Relaxed crystal structures

Lu11Ge10 (I4/mmm), relaxed in r2SCAN:
{"group": "I4/mmm", "cell": {"a": 10.644, "c": 15.904}, "sites": [["Lu", "4e", 0, 0, 0.3395], ["Lu", "8h", 0.1771, 0.1771, 0], ["Lu", "16n", 0, 0.2522, 0.1897], ["Lu", "16n", 0, 0.3257, 0.3983], ["Ge", "4d", 0, 0.5, 0.25], ["Ge", "4e", 0, 0, 0.1167], ["Ge", "8h", 0.3786, 0.3786, 0], ["Ge", "8i", 0.357, 0, 0], ["Ge", "16m", 0.2084, 0.2084, 0.3195]]}

La11Sn10 (I4/mmm), relaxed in r2SCAN:
{"group": "I4/mmm", "cell": {"a": 12.133, "c": 18.71}, "sites": [["La", "4e", 0, 0, 0.3424], ["La", "8h", 0.1805, 0.1805, 0], ["La", "16n", 0, 0.2524, 0.1921], ["La", "16n", 0, 0.3164, 0.3969], ["Sn", "4d", 0, 0.5, 0.25], ["Sn", "4e", 0, 0, 0.1094], ["Sn", "8h", 0.3786, 0.3786, 0], ["Sn", "8i", 0.3712, 0, 0], ["Sn", "16m", 0.2116, 0.2116, 0.3187]]}

Sc11Ga10 (I4/mmm), relaxed in r2SCAN:
{"group": "I4/mmm", "cell": {"a": 10.386, "c": 15.314}, "sites": [["Sc", "4e", 0, 0, 0.3327], ["Sc", "8h", 0.1781, 0.1781, 0], ["Sc", "16n", 0, 0.2465, 0.1855], ["Sc", "16n", 0, 0.3273, 0.3954], ["Ga", "4d", 0, 0.5, 0.25], ["Ga", "4e", 0, 0, 0.1038], ["Ga", "8h", 0.3755, 0.3755, 0], ["Ga", "8i", 0.3683, 0, 0], ["Ga", "16m", 0.2062, 0.2062, 0.323]]}

Hf11Ga10 (I4/mmm), relaxed in r2SCAN:
{"group": "I4/mmm", "cell": {"a": 10.291, "c": 14.684}, "sites": [["Hf", "4e", 0, 0, 0.3233], ["Hf", "8h", 0.1753, 0.1753, 0], ["Hf", "16n", 0, 0.2509, 0.1883], ["Hf", "16n", 0, 0.3337, 0.3965], ["Ga", "4d", 0, 0.5, 0.25], ["Ga", "4e", 0, 0, 0.1079], ["Ga", "8h", 0.373, 0.373, 0], ["Ga", "8i", 0.3569, 0, 0], ["Ga", "16m", 0.2067, 0.2067, 0.3269]]}

Lu11Sn10 (I4/mmm), relaxed in r2SCAN:
{"group": "I4/mmm", "cell": {"a": 11.374, "c": 16.628}, "sites": [["Lu", "4e", 0, 0, 0.3332], ["Lu", "8h", 0.1737, 0.1737, 0], ["Lu", "16n", 0, 0.2517, 0.1883], ["Lu", "16n", 0, 0.3317, 0.3982], ["Sn", "4d", 0, 0.5, 0.25], ["Sn", "4e", 0, 0, 0.1154], ["Sn", "8h", 0.3699, 0.3699, 0], ["Sn", "8i", 0.3545, 0, 0], ["Sn", "16m", 0.2052, 0.2052, 0.3246]]}
